Relaxed structures: KAuH3

In KAuH3, every Au atom was replaced by Cu or Ag. Each began in the structure of KAuH3, and the atoms and the lattice relaxed within its symmetry.

KAuH3 (I4/mmm), relaxed in PBEsol (VASP):
{"group": "I4/mmm", "cell": {"a": 5.684, "c": 8.317}, "sites": [["Au", "2a", 0, 0, 0], ["Au", "2b", 0, 0, 0.5], ["H", "4e", 0, 0, 0.2011], ["H", "8h", 0.209, 0.209, 0.5], ["K", "4d", 0, 0.5, 0.25]]}

KAuH3 (I4/mmm), relaxed in WC (GPAW):
{"group": "I4/mmm", "cell": {"a": 5.673, "c": 8.32}, "sites": [["Au", "2a", 0, 0, 0], ["Au", "2b", 0, 0, 0.5], ["H", "4e", 0, 0, 0.2024], ["H", "8h", 0.2109, 0.2109, 0.5], ["K", "4d", 0, 0.5, 0.25]]}

KAuH3 (I4/mmm), relaxed in MS1 (VASP):
{"group": "I4/mmm", "cell": {"a": 5.928, "c": 8.539}, "sites": [["Au", "2a", 0, 0, 0], ["Au", "2b", 0, 0, 0.5], ["H", "4e", 0, 0, 0.1933], ["H", "8h", 0.1966, 0.1966, 0.5], ["K", "4d", 0, 0.5, 0.25]]}

KAuH3 (I4/mmm), relaxed in HSEsol (VASP):
{"group": "I4/mmm", "cell": {"a": 5.784, "c": 8.377}, "sites": [["Au", "2a", 0, 0, 0], ["Au", "2b", 0, 0, 0.5], ["H", "4e", 0, 0, 0.1981], ["H", "8h", 0.2019, 0.2019, 0.5], ["K", "4d", 0, 0.5, 0.25]]}

KAuH3 (I4/mmm), relaxed in vdW-DF2 (SIESTA):
{"group": "I4/mmm", "cell": {"a": 6.081, "c": 8.742}, "sites": [["Au", "2a", 0, 0, 0], ["Au", "2b", 0, 0, 0.5], ["H", "4e", 0, 0, 0.1929], ["H", "8h", 0.1954, 0.1954, 0.5], ["K", "4d", 0, 0.5, 0.25]]}

KCuH3 (I4/mmm), unstable to distortion according to a learned potential, relaxed in PBEsol (VASP):
{"group": "I4/mmm", "cell": {"a": 5.175, "c": 8.385}, "sites": [["Cu", "2a", 0, 0, 0], ["Cu", "2b", 0, 0, 0.5], ["H", "4e", 0, 0, 0.1877], ["H", "8h", 0.2179, 0.2179, 0.5], ["K", "4d", 0, 0.5, 0.25]]}

KCuH3 (I4/mmm), unstable to distortion according to a learned potential, relaxed in WC (GPAW):
{"group": "I4/mmm", "cell": {"a": 5.145, "c": 8.354}, "sites": [["Cu", "2a", 0, 0, 0], ["Cu", "2b", 0, 0, 0.5], ["H", "4e", 0, 0, 0.1887], ["H", "8h", 0.2209, 0.2209, 0.5], ["K", "4d", 0, 0.5, 0.25]]}

KCuH3 (I4/mmm), unstable to distortion according to a learned potential, relaxed in MS1 (VASP):
{"group": "I4/mmm", "cell": {"a": 5.443, "c": 8.467}, "sites": [["Cu", "2a", 0, 0, 0], ["Cu", "2b", 0, 0, 0.5], ["H", "4e", 0, 0, 0.1845], ["H", "8h", 0.2025, 0.2025, 0.5], ["K", "4d", 0, 0.5, 0.25]]}

KCuH3 (I4/mmm), unstable to distortion according to a learned potential, relaxed in HSEsol (VASP):
{"group": "I4/mmm", "cell": {"a": 5.414, "c": 8.204}, "sites": [["Cu", "2a", 0, 0, 0], ["Cu", "2b", 0, 0, 0.5], ["H", "4e", 0, 0, 0.1906], ["H", "8h", 0.2003, 0.2003, 0.5], ["K", "4d", 0, 0.5, 0.25]]}

KCuH3 (I4/mmm), unstable to distortion according to a learned potential, relaxed in vdW-DF2 (SIESTA):
{"group": "I4/mmm", "cell": {"a": 5.684, "c": 8.519}, "sites": [["Cu", "2a", 0, 0, 0], ["Cu", "2b", 0, 0, 0.5], ["H", "4e", 0, 0, 0.1845], ["H", "8h", 0.1931, 0.1931, 0.5], ["K", "4d", 0, 0.5, 0.25]]}

KAgH3 (I4/mmm), relaxed in WC (GPAW):
{"group": "I4/mmm", "cell": {"a": 5.454, "c": 8.415}, "sites": [["Ag", "2a", 0, 0, 0], ["Ag", "2b", 0, 0, 0.5], ["H", "4e", 0, 0, 0.2064], ["H", "8h", 0.2265, 0.2265, 0.5], ["K", "4d", 0, 0.5, 0.25]]}

KAgH3 (I4/mmm), relaxed in MS1 (VASP):
{"group": "I4/mmm", "cell": {"a": 5.715, "c": 8.769}, "sites": [["Ag", "2a", 0, 0, 0], ["Ag", "2b", 0, 0, 0.5], ["H", "4e", 0, 0, 0.1954], ["H", "8h", 0.2081, 0.2081, 0.5], ["K", "4d", 0, 0.5, 0.25]]}

KAgH3 (I4/mmm), relaxed in HSEsol (VASP):
{"group": "I4/mmm", "cell": {"a": 5.588, "c": 8.577}, "sites": [["Ag", "2a", 0, 0, 0], ["Ag", "2b", 0, 0, 0.5], ["H", "4e", 0, 0, 0.2011], ["H", "8h", 0.2122, 0.2122, 0.5], ["K", "4d", 0, 0.5, 0.25]]}

KAgH3 (I4/mmm), relaxed in vdW-DF2 (SIESTA):
{"group": "I4/mmm", "cell": {"a": 5.877, "c": 8.95}, "sites": [["Ag", "2a", 0, 0, 0], ["Ag", "2b", 0, 0, 0.5], ["H", "4e", 0, 0, 0.1966], ["H", "8h", 0.2064, 0.2064, 0.5], ["K", "4d", 0, 0.5, 0.25]]}

KCuH3 (I4/mmm), held on the lattice of KAuH3, relaxed in r2SCAN (VASP):
{"group": "I4/mmm", "cell": {"a": 5.828, "c": 8.45}, "sites": [["Cu", "2a", 0, 0, 0], ["Cu", "2b", 0, 0, 0.5], ["H", "4e", 0, 0, 0.1836], ["H", "8h", 0.1856, 0.1856, 0.5], ["K", "4d", 0, 0.5, 0.25]]}

KCuH3 (I4/mmm), held on the lattice of KAuH3, relaxed in PBEsol (VASP):
{"group": "I4/mmm", "cell": {"a": 5.684, "c": 8.316}, "sites": [["Cu", "2a", 0, 0, 0], ["Cu", "2b", 0, 0, 0.5], ["H", "4e", 0, 0, 0.188], ["H", "8h", 0.193, 0.193, 0.5], ["K", "4d", 0, 0.5, 0.25]]}

KCuH3 (I4/mmm), held on the lattice of KAuH3, relaxed in WC (GPAW):
{"group": "I4/mmm", "cell": {"a": 5.674, "c": 8.319}, "sites": [["Cu", "2a", 0, 0, 0], ["Cu", "2b", 0, 0, 0.5], ["H", "4e", 0, 0, 0.1882], ["H", "8h", 0.1937, 0.1937, 0.5], ["K", "4d", 0, 0.5, 0.25]]}

KCuH3 (I4/mmm), held on the lattice of KAuH3, relaxed in MS1 (VASP):
{"group": "I4/mmm", "cell": {"a": 5.927, "c": 8.539}, "sites": [["Cu", "2a", 0, 0, 0], ["Cu", "2b", 0, 0, 0.5], ["H", "4e", 0, 0, 0.1822], ["H", "8h", 0.1829, 0.1829, 0.5], ["K", "4d", 0, 0.5, 0.25]]}

KCuH3 (I4/mmm), held on the lattice of KAuH3, relaxed in HSEsol (VASP):
{"group": "I4/mmm", "cell": {"a": 5.785, "c": 8.378}, "sites": [["Cu", "2a", 0, 0, 0], ["Cu", "2b", 0, 0, 0.5], ["H", "4e", 0, 0, 0.1862], ["H", "8h", 0.1857, 0.1857, 0.5], ["K", "4d", 0, 0.5, 0.25]]}

KCuH3 (I4/mmm), held on the lattice of KAuH3, relaxed in vdW-DF2 (SIESTA):
{"group": "I4/mmm", "cell": {"a": 6.082, "c": 8.741}, "sites": [["Cu", "2a", 0, 0, 0], ["Cu", "2b", 0, 0, 0.5], ["H", "4e", 0, 0, 0.1793], ["H", "8h", 0.1795, 0.1795, 0.5], ["K", "4d", 0, 0.5, 0.25]]}
